Relaxed structures from a DFT study of CH3CH2CH2CH3 adsorbed on Pt(111)

They can include metastable forms and reference structures, such as a clean host or a free molecule. Learned potentials proposed many of the starting structures, and made any amorphous part.

A slab (C4H10Pt76), relaxed in rev-vdW-DF2 with the first 38 atoms held:
90
Lattice="12.1874 0 0 -6.0937 10.5546 0 0 0 25" pbc="T T F"
Pt 0 0 6
Pt 4.811 0.555 6
Pt 9.622 1.111 6
Pt 2.245 1.667 6
Pt 7.056 2.222 6
Pt -0.321 2.777 6
Pt 4.49 3.333 6
Pt 9.301 3.889 6
Pt 1.924 4.444 6
Pt 6.735 5 6
Pt -0.641 5.555 6
Pt 4.169 6.111 6
Pt -3.207 6.666 6
Pt 1.604 7.222 6
Pt 6.414 7.777 6
Pt -0.962 8.333 6
Pt 3.849 8.888 6
Pt -3.528 9.444 6
Pt 1.283 9.999 6
Pt 3.207 0.37 8.283
Pt 8.018 0.926 8.283
Pt 0.641 1.481 8.283
Pt 5.452 2.037 8.283
Pt 10.263 2.592 8.283
Pt 2.886 3.148 8.283
Pt 7.697 3.703 8.283
Pt 0.321 4.259 8.283
Pt 5.132 4.814 8.283
Pt -2.245 5.37 8.283
Pt 2.566 5.925 8.283
Pt 7.377 6.481 8.283
Pt 0 7.036 8.283
Pt 4.811 7.592 8.283
Pt -2.566 8.147 8.283
Pt 2.245 8.703 8.283
Pt -5.132 9.258 8.283
Pt -0.321 9.814 8.283
Pt 4.49 10.369 8.283
Pt 1.607 0.182 10.544
Pt 6.419 0.739 10.543
Pt 11.228 1.294 10.543
Pt 3.852 1.847 10.542
Pt 8.661 2.407 10.542
Pt 1.286 2.959 10.543
Pt 6.096 3.515 10.542
Pt -1.28 4.072 10.543
Pt 3.531 4.625 10.542
Pt 8.343 5.183 10.543
Pt 0.965 5.736 10.544
Pt 5.777 6.294 10.545
Pt -1.598 6.85 10.543
Pt 3.211 7.403 10.543
Pt -4.165 7.96 10.544
Pt 0.646 8.516 10.544
Pt 5.456 9.07 10.547
Pt -1.919 9.626 10.542
Pt 2.889 10.182 10.543
Pt 0.015 0.015 12.837
Pt 4.821 0.563 12.839
Pt 9.628 1.122 12.835
Pt 2.259 1.678 12.838
Pt 7.065 2.228 12.839
Pt -0.312 2.789 12.838
Pt 4.502 3.338 12.838
Pt 9.312 3.894 12.84
Pt 1.931 4.45 12.839
Pt 6.749 4.999 12.834
Pt -0.633 5.562 12.839
Pt 4.173 6.112 12.835
Pt -3.192 6.67 12.839
Pt 1.606 7.227 12.839
Pt 6.436 7.783 12.839
Pt -0.953 8.34 12.839
Pt 3.846 8.897 12.837
Pt -3.511 9.453 12.837
Pt 1.287 10.008 12.84
H 6.284 7.804 15.168
H 4.049 8.863 15.291
H 6.059 10.398 15.263
H 4.278 6.273 15.356
H 5.718 5.555 16.115
C 5.693 7.741 16.121
H 10.807 0.557 16.184
C 5.002 6.387 16.19
C 4.735 8.924 16.171
C 5.431 10.278 16.174
H 6.443 7.831 16.927
H 6.104 10.386 17.04
H 4.435 6.273 17.127
H 4.082 8.832 17.058

A slab (C4H10Pt76), relaxed in rev-vdW-DF2 with the first 38 atoms held:
90
Lattice="12.1874 0 0 -6.0937 10.5546 0 0 0 25" pbc="T T F"
Pt 0 0 6
Pt 4.811 0.555 6
Pt 9.622 1.111 6
Pt 2.245 1.667 6
Pt 7.056 2.222 6
Pt -0.321 2.777 6
Pt 4.49 3.333 6
Pt 9.301 3.889 6
Pt 1.924 4.444 6
Pt 6.735 5 6
Pt -0.641 5.555 6
Pt 4.169 6.111 6
Pt -3.207 6.666 6
Pt 1.604 7.222 6
Pt 6.414 7.777 6
Pt -0.962 8.333 6
Pt 3.849 8.888 6
Pt -3.528 9.444 6
Pt 1.283 9.999 6
Pt 3.207 0.37 8.283
Pt 8.018 0.926 8.283
Pt 0.641 1.481 8.283
Pt 5.452 2.037 8.283
Pt 10.263 2.592 8.283
Pt 2.886 3.148 8.283
Pt 7.697 3.703 8.283
Pt 0.321 4.259 8.283
Pt 5.132 4.814 8.283
Pt -2.245 5.37 8.283
Pt 2.566 5.925 8.283
Pt 7.377 6.481 8.283
Pt 0 7.036 8.283
Pt 4.811 7.592 8.283
Pt -2.566 8.147 8.283
Pt 2.245 8.703 8.283
Pt -5.132 9.258 8.283
Pt -0.321 9.814 8.283
Pt 4.49 10.369 8.283
Pt 1.606 0.182 10.543
Pt 6.419 0.737 10.543
Pt 11.228 1.294 10.542
Pt 3.852 1.848 10.544
Pt 8.662 2.405 10.542
Pt 1.285 2.96 10.543
Pt 6.096 3.513 10.543
Pt -1.281 4.072 10.543
Pt 3.531 4.624 10.543
Pt 8.341 5.181 10.543
Pt 0.966 5.737 10.543
Pt 5.775 6.291 10.543
Pt -1.6 6.849 10.543
Pt 3.211 7.402 10.543
Pt -4.167 7.96 10.547
Pt 0.648 8.515 10.541
Pt 5.456 9.07 10.545
Pt -1.921 9.626 10.543
Pt 2.89 10.182 10.542
Pt 0.006 0.014 12.837
Pt 4.824 0.565 12.839
Pt 9.627 1.117 12.838
Pt 2.256 1.681 12.837
Pt 7.065 2.227 12.839
Pt -0.312 2.787 12.838
Pt 4.499 3.34 12.839
Pt 9.311 3.889 12.839
Pt 1.933 4.452 12.839
Pt 6.742 4.999 12.838
Pt -0.629 5.559 12.838
Pt 4.173 6.114 12.84
Pt -3.195 6.663 12.835
Pt 1.611 7.227 12.839
Pt 6.416 7.773 12.837
Pt -0.948 8.339 12.834
Pt 3.85 8.893 12.834
Pt -3.512 9.459 12.839
Pt 1.291 10.005 12.839
H -3.619 9.315 15.198
H -3.303 6.809 15.325
H 6.527 7.916 15.254
H -5.974 10.424 15.287
H -1.973 7.671 16.136
C -3.875 8.75 16.133
C -3.054 7.47 16.184
C 6.807 8.516 16.156
H 4.906 9.597 16.168
C 5.987 9.798 16.179
H 6.544 7.881 17.021
H -3.589 9.421 16.962
H -3.259 6.895 17.101
H -5.969 10.41 17.065

A slab (C4H10Pt76), relaxed in rev-vdW-DF2 with the first 38 atoms held:
90
Lattice="12.1874 0 0 -6.0937 10.5546 0 0 0 25" pbc="T T F"
Pt 0 0 6
Pt 4.811 0.555 6
Pt 9.622 1.111 6
Pt 2.245 1.667 6
Pt 7.056 2.222 6
Pt -0.321 2.777 6
Pt 4.49 3.333 6
Pt 9.301 3.889 6
Pt 1.924 4.444 6
Pt 6.735 5 6
Pt -0.641 5.555 6
Pt 4.169 6.111 6
Pt -3.207 6.666 6
Pt 1.604 7.222 6
Pt 6.414 7.777 6
Pt -0.962 8.333 6
Pt 3.849 8.888 6
Pt -3.528 9.444 6
Pt 1.283 9.999 6
Pt 3.207 0.37 8.283
Pt 8.018 0.926 8.283
Pt 0.641 1.481 8.283
Pt 5.452 2.037 8.283
Pt 10.263 2.592 8.283
Pt 2.886 3.148 8.283
Pt 7.697 3.703 8.283
Pt 0.321 4.259 8.283
Pt 5.132 4.814 8.283
Pt -2.245 5.37 8.283
Pt 2.566 5.925 8.283
Pt 7.377 6.481 8.283
Pt 0 7.036 8.283
Pt 4.811 7.592 8.283
Pt -2.566 8.147 8.283
Pt 2.245 8.703 8.283
Pt -5.132 9.258 8.283
Pt -0.321 9.814 8.283
Pt 4.49 10.369 8.283
Pt 1.609 0.183 10.544
Pt 6.419 0.738 10.547
Pt 11.232 1.294 10.542
Pt 3.852 1.85 10.542
Pt 8.663 2.404 10.544
Pt 1.288 2.961 10.543
Pt 6.097 3.516 10.543
Pt -1.278 4.069 10.542
Pt 3.531 4.629 10.542
Pt 8.342 5.181 10.544
Pt 0.965 5.737 10.542
Pt 5.776 6.294 10.543
Pt -1.6 6.846 10.542
Pt 3.213 7.405 10.543
Pt -4.165 7.959 10.544
Pt 0.646 8.516 10.544
Pt 5.458 9.072 10.542
Pt -1.921 9.625 10.542
Pt 2.891 10.182 10.544
Pt 0.011 0.007 12.839
Pt 4.808 0.563 12.835
Pt 9.641 1.121 12.836
Pt 2.251 1.675 12.84
Pt 7.072 2.238 12.837
Pt -0.309 2.785 12.839
Pt 4.497 3.343 12.835
Pt 9.316 3.901 12.838
Pt 1.935 4.449 12.839
Pt 6.745 5.012 12.838
Pt -0.629 5.56 12.838
Pt 4.181 6.116 12.84
Pt -3.199 6.672 12.839
Pt 1.619 7.22 12.833
Pt 6.424 7.784 12.839
Pt -0.958 8.334 12.834
Pt 3.866 8.891 12.838
Pt -3.524 9.449 12.839
Pt 1.305 10.005 12.84
H 1.194 10.026 15.103
H 7.054 2.064 15.215
H 5.058 0.519 15.36
H -0.792 8.486 15.405
H 0.696 7.773 16.072
C 0.659 9.957 16.091
C 5.793 0.582 16.196
C 6.482 1.938 16.164
H 5.765 2.769 16.218
C -0.02 8.6 16.194
H 1.457 10.05 16.849
H 7.208 2.047 16.985
H 5.196 0.485 17.122
H -0.527 8.478 17.164

A slab (C4H10Pt76), relaxed in rev-vdW-DF2 with the first 38 atoms held:
90
Lattice="12.1874 0 0 -6.0937 10.5546 0 0 0 25" pbc="T T F"
Pt 0 0 6
Pt 4.811 0.555 6
Pt 9.622 1.111 6
Pt 2.245 1.667 6
Pt 7.056 2.222 6
Pt -0.321 2.777 6
Pt 4.49 3.333 6
Pt 9.301 3.889 6
Pt 1.924 4.444 6
Pt 6.735 5 6
Pt -0.641 5.555 6
Pt 4.169 6.111 6
Pt -3.207 6.666 6
Pt 1.604 7.222 6
Pt 6.414 7.777 6
Pt -0.962 8.333 6
Pt 3.849 8.888 6
Pt -3.528 9.444 6
Pt 1.283 9.999 6
Pt 3.207 0.37 8.283
Pt 8.018 0.926 8.283
Pt 0.641 1.481 8.283
Pt 5.452 2.037 8.283
Pt 10.263 2.592 8.283
Pt 2.886 3.148 8.283
Pt 7.697 3.703 8.283
Pt 0.321 4.259 8.283
Pt 5.132 4.814 8.283
Pt -2.245 5.37 8.283
Pt 2.566 5.925 8.283
Pt 7.377 6.481 8.283
Pt 0 7.036 8.283
Pt 4.811 7.592 8.283
Pt -2.566 8.147 8.283
Pt 2.245 8.703 8.283
Pt -5.132 9.258 8.283
Pt -0.321 9.814 8.283
Pt 4.49 10.369 8.283
Pt 1.605 0.183 10.543
Pt 6.417 0.737 10.543
Pt 11.226 1.294 10.543
Pt 3.85 1.846 10.542
Pt 8.662 2.405 10.544
Pt 1.286 2.959 10.543
Pt 6.097 3.515 10.543
Pt -1.279 4.071 10.543
Pt 3.531 4.626 10.543
Pt 8.342 5.182 10.543
Pt 0.967 5.738 10.543
Pt 5.777 6.293 10.547
Pt -1.599 6.848 10.542
Pt 3.211 7.405 10.543
Pt -4.166 7.959 10.545
Pt 0.646 8.515 10.542
Pt 5.455 9.071 10.543
Pt -1.92 9.625 10.542
Pt 2.888 10.183 10.543
Pt 0.009 0.013 12.84
Pt 4.82 0.562 12.839
Pt 9.631 1.117 12.839
Pt 2.253 1.675 12.839
Pt 7.065 2.223 12.839
Pt -0.312 2.784 12.839
Pt 4.496 3.334 12.834
Pt 9.315 3.889 12.838
Pt 1.929 4.449 12.838
Pt 6.748 4.995 12.838
Pt -0.63 5.56 12.839
Pt 4.168 6.119 12.836
Pt -3.191 6.671 12.836
Pt 1.607 7.23 12.839
Pt 6.418 7.796 12.838
Pt -0.952 8.342 12.837
Pt 3.852 8.9 12.838
Pt -3.516 9.457 12.834
Pt 1.291 10.005 12.839
H 6.675 5.145 15.22
H 6.485 7.614 15.228
H 4.348 6.129 15.306
H -3.375 6.629 15.3
H 4.419 4.561 16.144
C 6.306 5.666 16.14
C 6.857 7.087 16.144
C 4.786 5.597 16.178
C -3.81 7.155 16.179
H -3.443 8.191 16.151
H 6.735 5.098 16.985
H 6.431 7.649 16.994
H 4.382 6.079 17.083
H -3.404 6.665 17.078
